Relaxed crystal structures

KSnIO6 (P312), relaxed in HSE06:
{"group": "P312", "cell": {"a": 5.288, "c": 6.005}, "sites": [["K", "1a", 0, 0, 0], ["Sn", "1d", "1/3", "2/3", 0.5], ["I", "1f", "2/3", "1/3", 0.5], ["O", "6l", 0.394, 0.0263, 0.6799]]}

KAsTeO6 (P312), relaxed in HSE06:
{"group": "P312", "cell": {"a": 5.003, "c": 6.09}, "sites": [["K", "1a", 0, 0, 0], ["As", "1d", "1/3", "2/3", 0.5], ["Te", "1f", "2/3", "1/3", 0.5], ["O", "6l", 0.0129, 0.389, 0.6732]]}

KPbIO6 (P312), relaxed in HSE06:
{"group": "P312", "cell": {"a": 5.435, "c": 5.95}, "sites": [["K", "1a", 0, 0, 0], ["Pb", "1d", "1/3", "2/3", 0.5], ["I", "1f", "2/3", "1/3", 0.5], ["O", "6l", 0.3981, 0.0384, 0.6835]]}

KClO4 (F-43m), relaxed in HSE06:
{"group": "F-43m", "cell": {"a": 7.57}, "sites": [["K", "4a", 0, 0, 0], ["Cl", "4b", 0.5, 0.5, 0.5], ["O", "16e", 0.3902, 0.3902, 0.3902]]}

KGeIO6 (P312), relaxed in HSE06:
{"group": "P312", "cell": {"a": 5.02, "c": 6.089}, "sites": [["K", "1a", 0, 0, 0], ["Ge", "1d", "1/3", "2/3", 0.5], ["I", "1f", "2/3", "1/3", 0.5], ["O", "6l", 0.3841, 0.0034, 0.674]]}

KTiIO6 (P312), relaxed in HSE06:
{"group": "P312", "cell": {"a": 5.157, "c": 5.986}, "sites": [["K", "1a", 0, 0, 0], ["Ti", "1d", "1/3", "2/3", 0.5], ["I", "1f", "2/3", "1/3", 0.5], ["O", "6l", 0.394, 0.013, 0.6772]]}

KTbPdO3 (C2/m), relaxed in HSE06:
{"group": "C2/m", "cell": {"a": 12.907, "b": 3.888, "c": 7.376, "beta": 104.34}, "sites": [["K", "4i", 0.144, 0, 0.0638], ["Tb", "4i", 0.15, 0, 0.575], ["Pd", "4i", 0.4925, 0, 0.7185], ["O", "4i", 0.0067, 0, 0.3132], ["O", "4i", 0.3289, 0, 0.628], ["O", "4i", 0.3475, 0, 0.2333]]}

KSmPdO3 (C2/m), relaxed in HSE06:
{"group": "C2/m", "cell": {"a": 13.081, "b": 3.919, "c": 7.425, "beta": 104.75}, "sites": [["K", "4i", 0.1436, 0, 0.0644], ["Sm", "4i", 0.1498, 0, 0.577], ["Pd", "4i", 0.493, 0, 0.72], ["O", "4i", 0.0066, 0, 0.3087], ["O", "4i", 0.3309, 0, 0.6299], ["O", "4i", 0.3483, 0, 0.2274]]}

KTbO2 (R-3m), relaxed in HSE06:
{"group": "R-3m", "cell": {"a": 3.48, "c": 18.644}, "sites": [["K", "3a", 0, 0, 0], ["Tb", "3b", 0, 0, 0.5], ["O", "6c", 0, 0, 0.2287]]}
